Relaxed structures from a DFT study of the gas-phase abstraction SnCl2 + H → SnCl + HCl

They can include metastable forms and fragments. Learned potentials proposed many of the starting structures.

A free molecule (1 Cl and 1 Sn atoms, doublet), relaxed in ωB97X-D3(BJ):
2
pbc="F F F"
Sn -0.548 -0.574 -0.87
Cl 0.548 0.574 0.87

The reactants' complex (2 Cl, 1 H and 1 Sn atoms, doublet), relaxed in ωB97X-D3(BJ):
4
pbc="F F F"
Sn -0.051 0.556 -0.276
Cl 0.894 0.441 1.842
Cl -1.917 -0.824 -0.2
H 1.074 -0.173 -1.366
